Relaxed structures from a DFT study of the aqueous equilibrium [Cu(C3H4N2)(H2O)4]²⁺ ⇌ [Cu(C3H4N2)(OH)(H2O)3]⁺ + H⁺; ligand, in any protonation state: imidazole

They can include metastable forms and fragments. Learned potentials proposed many of the starting structures.

A dissolved species (3 C, 1 Cu, 14 H, 2 N and 5 O atoms, charge +2, doublet), relaxed in B3LYP-D4 in a continuum of water:
25
pbc="F F F"
Cu 0.495 -0.347 0.53
C -1.862 1.765 -2.139
C -1.037 1.686 -1.047
N -0.657 0.367 -0.881
C -1.236 -0.338 -1.848
N -1.969 0.481 -2.624
H -2.37 2.605 -2.605
H -0.693 2.471 -0.38
H -1.143 -1.41 -2.001
O 1.106 1.739 1.369
O 1.71 -1.102 1.965
O -1.129 -0.469 1.844
O 2.161 -0.315 -0.74
O 0.145 -2.559 -0.08
H -1.816 0.196 1.667
H 1.389 -1.941 2.337
H 2.06 1.814 1.527
H 3.001 -0.24 -0.258
H 0.968 -3.07 -0.13
H 1.825 -0.504 2.723
H -0.402 -3.035 0.565
H 2.153 0.43 -1.363
H -2.512 0.189 -3.435
H 0.699 1.933 2.228
H -0.886 -0.348 2.777

A dissolved species (3 C, 1 Cu, 12 H, 2 N and 4 O atoms, charge +2, doublet), relaxed in B3LYP-D4 in a continuum of water:
22
pbc="F F F"
Cu 0.294 -0.95 0.095
C 0.839 3.059 -0.74
C 1.266 1.758 -0.681
N 0.234 0.983 -0.184
C -0.795 1.791 0.054
N -0.457 3.051 -0.272
H 1.332 3.97 -1.066
H 2.226 1.33 -0.957
H -1.765 1.498 0.449
O 1.183 -0.694 1.908
O -0.01 -1.274 -1.89
O 0.713 -2.918 0.304
O -1.801 -1.225 0.837
H -1.068 3.863 -0.186
H 1.091 -1.458 2.503
H 0.858 0.075 2.408
H -0.462 -2.11 -2.096
H -0.528 -0.576 -2.326
H -0.085 -3.467 0.402
H 1.2 -3.302 -0.446
H -2.387 -1.685 0.215
H -1.879 -1.72 1.668

A dissolved species (3 C, 1 Cu, 10 H, 2 N and 3 O atoms, charge +2, doublet), relaxed in B3LYP-D4 in a continuum of water:
19
pbc="F F F"
Cu 0.186 -0.184 1.191
C -0.598 0.876 -2.717
C -0.433 1.177 -1.391
N -0.146 0.003 -0.715
C -0.138 -0.985 -1.608
N -0.408 -0.484 -2.824
H -0.827 1.499 -3.577
H -0.497 2.135 -0.882
H 0.056 -2.036 -1.404
O -1.68 0.368 1.647
O 0.515 -0.445 3.131
O 2.009 -0.922 0.834
H -1.77 1.023 2.362
H 2.69 -0.778 1.515
H -0.096 -0.018 3.756
H -2.215 0.7 0.906
H 1.412 -0.269 3.465
H -0.462 -1.031 -3.683
H 2.403 -0.632 -0.007

A dissolved species (3 C, 1 Cu, 14 H, 2 N and 5 O atoms, charge +2, doublet), relaxed in B3LYP-D4 in a continuum of water:
25
pbc="F F F"
Cu -0.158 -0.7 0.35
C 0.183 3.193 -1.021
C -0.463 2.202 -0.327
N 0.282 1.042 -0.427
C 1.354 1.32 -1.163
N 1.321 2.612 -1.535
H -0.061 4.238 -1.189
H -1.395 2.239 0.228
H 2.144 0.624 -1.432
O -1.209 -1.249 -1.368
O 1.748 -1.743 -0.495
O -2.128 0.021 1.367
O 0.854 -0.228 2.115
O -0.576 -2.502 1.18
H 2.027 3.077 -2.104
H -1.909 -1.902 -1.201
H -1.652 -0.5 -1.801
H 2.197 -2.303 0.157
H 1.541 -2.341 -1.231
H -2.143 -0.141 2.323
H -2.927 -0.415 1.03
H 1.628 0.343 1.979
H 1.19 -1.013 2.579
H -0.325 -3.253 0.614
H -1.521 -2.621 1.372

A dissolved species with 12 outer waters (3 C, 1 Cu, 38 H, 2 N and 17 O atoms, charge +2, doublet), relaxed in B3LYP-D4 in a continuum of water:
61
pbc="F F F"
Cu -0.343 -0.29 -0.542
C -3.341 1.657 -2.719
C -2.33 1.647 -1.793
N -1.773 0.383 -1.754
C -2.433 -0.359 -2.637
N -3.385 0.381 -3.236
H -4.015 2.442 -3.049
H -1.981 2.453 -1.157
H -2.248 -1.405 -2.86
O -0.125 1.546 0.315
O 0.964 -1.061 0.795
O -2.12 -1.053 0.994
O 1.442 0.421 -2.099
O -0.277 -2.062 -1.552
H -2.925 -0.518 0.805
H 0.894 -2.041 0.951
H 0.74 1.658 0.792
H 2.233 0.307 -1.525
H 0.632 -2.467 -1.545
H 1 -0.634 1.688
H -0.85 -2.716 -1.085
H 1.314 1.388 -2.152
H -4.025 0.045 -3.954
H -0.855 1.819 0.933
H -1.871 -0.802 1.912
O 0.849 3.22 -1.673
H 0.209 3.699 -2.219
H 0.318 2.751 -0.99
O 3.374 -0.144 -0.179
H 3.952 -0.836 -0.568
H 2.61 -0.632 0.201
O 2.047 -3.421 -1.388
H 1.853 -3.668 -0.461
H 2.941 -3.016 -1.378
O 2.611 4.381 0.109
H 2.217 5.151 0.547
H 1.965 4.122 -0.591
O 2.334 1.976 1.384
H 2.492 2.888 1.035
H 2.903 1.384 0.852
O 0.79 -3.726 1.107
H -0.16 -3.869 0.882
H 0.929 -4.116 1.983
O -2.166 2.136 1.961
H -1.967 1.466 2.662
H -2.193 2.997 2.403
O 1.273 0.228 3.178
H 1.926 -0.16 3.78
H 1.712 0.997 2.748
O -1.761 -3.562 0.179
H -2.538 -4.132 0.08
H -2.071 -2.701 0.565
O -1.419 0.017 3.46
H -1.713 -0.244 4.346
H -0.436 0.096 3.5
O -4.235 0.746 0.725
H -4.311 1.044 -0.195
H -3.614 1.388 1.14
O 4.642 -2.281 -1.421
H 4.986 -2.12 -2.315
H 5.331 -2.801 -0.977

A dissolved species with 12 outer waters (3 C, 1 Cu, 36 H, 2 N and 16 O atoms, charge +2, doublet), relaxed in B3LYP-D4 in a continuum of water:
58
pbc="F F F"
Cu 1.059 -0.152 -0.74
C 1.271 3.133 -3.285
C 1.487 1.809 -2.993
N 1.03 1.565 -1.712
C 0.553 2.714 -1.241
N 0.682 3.68 -2.168
H 1.485 3.72 -4.174
H 1.929 1.029 -3.605
H 0.118 2.87 -0.258
O 2.116 0.68 0.765
O 0.586 -1.116 -2.457
O 1.242 -1.96 0.16
O -1.015 0.164 0.241
H 0.389 4.668 -2.052
H 2.563 0.066 1.413
H 1.592 1.292 1.344
H 0.288 -2.045 -2.293
H -0.146 -0.67 -2.954
H 0.681 -1.924 0.989
H 0.818 -2.665 -0.398
H -1.737 -0.154 -0.353
H -0.968 -0.48 0.989
O 0.756 2.132 2.617
H -0.16 2.358 2.304
H 1.147 2.96 2.935
O 0.891 -0.196 4.078
H 0.716 -0.094 5.025
H 0.806 0.705 3.681
O -1.475 0.149 -3.695
H -1.288 1.101 -3.737
H -1.697 -0.11 -4.604
O -2.582 -3.326 -0.619
H -2.768 -2.401 -0.896
H -2.581 -3.324 0.362
O -0.09 -3.55 -1.524
H -1.035 -3.568 -1.194
H 0.128 -4.44 -1.841
O -2.926 -0.698 -1.507
H -2.524 -0.4 -2.356
H -3.799 -0.279 -1.464
O -1.689 2.456 1.527
H -2.425 2.267 2.128
H -1.544 1.618 1.017
O -0.088 6.395 -1.924
H -1.021 6.522 -1.691
H 0.401 6.882 -1.243
O -0.423 -1.642 2.18
H -1.114 -2.309 2.391
H -0.074 -1.239 3.008
O 3.282 -0.748 2.713
H 2.514 -0.724 3.323
H 3.364 -1.678 2.401
O -2.471 -3.475 2.22
H -2.291 -4.385 2.506
H -3.286 -3.225 2.686
O 3.468 -3.159 1.358
H 3.154 -3.975 1.775
H 2.702 -2.826 0.84

A dissolved species (3 C, 1 Cu, 11 H, 2 N and 4 O atoms, charge +1, doublet), relaxed in B3LYP-D4 in a continuum of water:
21
pbc="F F F"
Cu 0.165 0.936 0.828
C -0.004 -2.643 -1.292
C 0.589 -1.453 -0.956
N -0.213 -0.801 -0.038
C -1.269 -1.578 0.179
N -1.172 -2.697 -0.564
H 0.293 -3.437 -1.971
H 1.525 -1.026 -1.307
H -2.099 -1.363 0.849
O 0.53 2.449 1.893
O -1.851 1.483 0.545
O 1.947 0.134 1.636
O 1.051 1.773 -1.129
H -0.038 3.195 1.652
H 0.527 1.55 -1.915
H -2.169 1.314 -0.358
H 2.474 -0.412 1.029
H 2.53 0.865 1.901
H -1.854 -3.453 -0.58
H -2.035 2.422 0.712
H 1.073 2.743 -1.113

A dissolved species (3 C, 1 Cu, 13 H, 2 N and 5 O atoms, charge +1, doublet), relaxed in B3LYP-D4 in a continuum of water:
24
pbc="F F F"
Cu 0.154 1.02 0.248
C -1.011 -2.83 -0.837
C -1.275 -1.52 -0.531
N -0.083 -0.878 -0.256
C 0.884 -1.779 -0.39
N 0.356 -2.967 -0.741
H -1.659 -3.659 -1.109
H -2.23 -1.001 -0.492
H 1.948 -1.607 -0.244
O 0.288 2.823 0.803
O -1.582 0.846 1.623
O 1.667 0.351 1.89
O 1.848 1.179 -1.165
O -1.294 1.624 -1.496
H 1.071 3.241 0.419
H 1.626 0.773 -2.019
H -1.536 1.578 2.258
H 1.724 1.082 2.525
H -1.445 2.575 -1.38
H 1.326 -0.397 2.406
H 0.886 -3.821 -0.906
H -1.556 0.042 2.165
H -2.172 1.223 -1.39
H 2.065 2.101 -1.38

A dissolved species (3 C, 1 Cu, 9 H, 2 N and 3 O atoms, charge +1, doublet), relaxed in B3LYP-D4 in a continuum of water:
18
pbc="F F F"
Cu 1.101 -0.753 -0.037
C -2.197 1.771 -0.266
C -0.846 1.539 -0.23
N -0.638 0.175 -0.119
C -1.834 -0.406 -0.092
N -2.793 0.534 -0.177
H -2.773 2.689 -0.348
H -0.021 2.246 -0.276
H -2.029 -1.473 -0.013
O 2.889 -1.711 0.204
O 0.818 -1.882 -1.514
O 1.628 0.299 1.631
H 3.662 -1.165 0.427
H -0.014 -1.657 -1.955
H 1.147 1.125 1.804
H -3.796 0.35 -0.174
H 3.126 -2.189 -0.609
H 2.57 0.509 1.743

A dissolved species (3 C, 1 Cu, 11 H, 2 N and 4 O atoms, charge +1, doublet), relaxed in B3LYP-D4 in a continuum of water:
21
pbc="F F F"
Cu -0.105 0.946 -0.825
C -1.311 -2.433 1.287
C -1.328 -1.611 0.189
N -0.454 -0.561 0.408
C 0.079 -0.741 1.611
N -0.418 -1.862 2.166
H -1.842 -3.352 1.514
H -1.899 -1.701 -0.731
H 0.807 -0.093 2.094
O -1.041 2.265 0.535
O -0.051 2.412 -2.009
O 2.059 1.173 -0.06
O 0.239 -0.454 -2.364
H 0.744 -0.103 -3.116
H 0.448 2.2 -2.81
H 2.558 1.731 -0.678
H -0.787 3.182 0.337
H 2.543 0.332 -0.041
H -0.166 -2.224 3.085
H -0.811 2.126 1.468
H 0.736 -1.231 -2.06

A dissolved species (3 C, 1 Cu, 11 H, 2 N and 4 O atoms, charge +1, doublet), relaxed in B3LYP-D4 in a continuum of water:
21
pbc="F F F"
Cu 0.444 0.76 0.671
C -1.396 -1.895 -1.965
C -0.667 -1.602 -0.841
N -0.509 -0.23 -0.762
C -1.128 0.297 -1.813
N -1.674 -0.683 -2.558
H -1.733 -2.837 -2.388
H -0.248 -2.273 -0.096
H -1.198 1.356 -2.054
O 1.392 1.953 -0.465
O 2.095 -0.882 1.063
O -0.725 -0.212 2.087
O 1.168 1.89 2.256
H 1.636 2.661 1.892
H 1.339 1.654 -1.384
H -1.637 -0.375 1.793
H 2.733 -0.867 0.332
H -2.204 -0.543 -3.417
H -0.806 0.225 2.951
H 0.495 2.254 2.855
H 2.621 -0.652 1.845

A dissolved species (3 C, 1 Cu, 9 H, 2 N and 3 O atoms, charge +1, doublet), relaxed in B3LYP-D4 in a continuum of water:
18
pbc="F F F"
Cu -0.435 0.981 -0.965
C 0.18 -1.768 0.054
C 0.649 -2.402 1.176
N 0.885 -1.407 2.099
C 0.567 -0.222 1.549
N 0.133 -0.407 0.305
H -0.124 -2.187 -0.901
H 0.831 -3.45 1.394
H 0.658 0.734 2.062
O -0.826 2.294 -2.235
O -1.896 1.636 0.315
O 0.83 0.173 -2.378
H 1.244 -1.539 3.043
H -1.554 2.868 -1.955
H -1.801 1.382 1.249
H -2.043 2.597 0.315
H 1.701 -0.104 -2.047
H 1.003 0.822 -3.081

A dissolved species with 12 outer waters (3 C, 1 Cu, 37 H, 2 N and 17 O atoms, charge +1, doublet), relaxed in B3LYP-D4 in a continuum of water:
60
pbc="F F F"
Cu 0.363 -0.467 0.176
C 0.118 -4.342 -1.389
C -0.421 -3.121 -1.072
N 0.544 -2.358 -0.443
C 1.643 -3.097 -0.38
N 1.421 -4.301 -0.943
H -0.302 -5.218 -1.876
H -1.425 -2.749 -1.249
H 2.592 -2.796 0.053
O 0.051 1.296 0.917
O -1.498 -1.333 1.662
O 1.881 -0.852 1.572
O 2.146 0.162 -1.432
O -0.951 -0.131 -1.412
H 0.85 1.852 0.88
H 2.059 -0.473 -2.178
H -1.525 -0.615 2.327
H 2.654 -0.266 1.41
H -1 0.814 -1.703
H 1.624 -0.754 2.52
H 2.106 -5.049 -1.023
H -1.078 -2.093 2.126
H -1.869 -0.377 -1.123
H 1.951 1.059 -1.8
O 3.861 0.726 0.523
H 3.424 0.44 -0.322
H 4.805 0.53 0.433
O -0.927 0.876 3.279
H -1.373 1.656 3.636
H -0.507 1.146 2.394
O -0.054 -3.202 3.102
H -0.544 -3.726 3.754
H 0.347 -2.464 3.615
O -3.317 -0.91 -0.345
H -2.786 -1.174 0.441
H -3.742 -0.059 -0.081
O -1.097 2.479 -2.194
H -1.502 2.805 -1.355
H -1.726 2.689 -2.923
O -4.33 1.569 0.347
H -3.482 2.077 0.418
H -4.71 1.582 1.238
O -1.936 2.854 0.355
H -1.815 3.668 0.864
H -1.153 2.245 0.594
O 1.639 2.769 -2.119
H 1.854 3.033 -1.199
H 0.655 2.757 -2.167
O 2.366 3.023 0.58
H 2.665 3.764 1.127
H 3.062 2.33 0.651
O 0.95 -0.826 4.133
H 0.256 -0.126 4.02
H 1.481 -0.576 4.904
O -2.805 2.983 -4.31
H -3.111 3.902 -4.364
H -3.621 2.461 -4.244
O 1.775 -1.64 -3.521
H 2.48 -2.303 -3.582
H 0.98 -2.154 -3.305

A dissolved species with 12 outer waters (3 C, 1 Cu, 35 H, 2 N and 16 O atoms, charge +1, doublet), relaxed in B3LYP-D4 in a continuum of water:
57
pbc="F F F"
Cu -1.091 1.141 -0.356
C -3.044 -1.783 -2.64
C -3.049 -0.845 -1.636
N -1.843 -0.171 -1.656
C -1.128 -0.693 -2.648
N -1.821 -1.667 -3.26
H -3.791 -2.506 -2.958
H -3.826 -0.613 -0.915
H -0.124 -0.402 -2.938
O -0.018 2.049 -1.718
O 0.619 -0.447 0.146
O -2.481 0.59 1.001
O -0.461 2.523 1.005
H 0.316 3.03 0.671
H -0.521 2.176 -2.535
H -2.553 1.151 1.816
H 1.182 -0.303 -0.65
H -1.425 -2.216 -4.04
H -2.401 -0.347 1.322
H -0.221 2.171 1.893
H 1.194 -0.161 0.896
O 0.033 -2.743 -5.112
H 0.801 -2.303 -4.673
H 0.012 -2.374 -6.007
O -2.191 -1.885 2.008
H -2.962 -2.464 2.102
H -1.498 -2.414 1.536
O 2.088 0.466 -2.012
H 1.319 1.111 -2.001
H 2.771 0.878 -1.446
O 0.008 -2.936 0.836
H 0.061 -3.589 0.123
H 0.252 -2.057 0.435
O 1.534 3.667 -0.447
H 0.949 3.176 -1.109
H 1.55 4.599 -0.71
O 0.076 1.536 3.526
H -0.125 0.588 3.783
H 0.433 1.971 4.316
O 2.319 0.428 2.118
H 2.805 1.01 1.487
H 1.682 0.993 2.601
O 3.491 1.859 0.058
H 2.898 2.632 -0.114
H 4.39 2.217 0.1
O -0.492 -1.011 4.081
H -1.178 -1.303 3.441
H 0.319 -1.492 3.79
O -2.693 2.002 3.311
H -2.914 2.936 3.176
H -1.733 1.994 3.519
O 2.207 -1.631 -3.788
H 2.958 -1.462 -4.376
H 2.181 -0.855 -3.176
O 1.766 -2.226 2.974
H 2.1 -1.376 2.62
H 1.269 -2.624 2.229
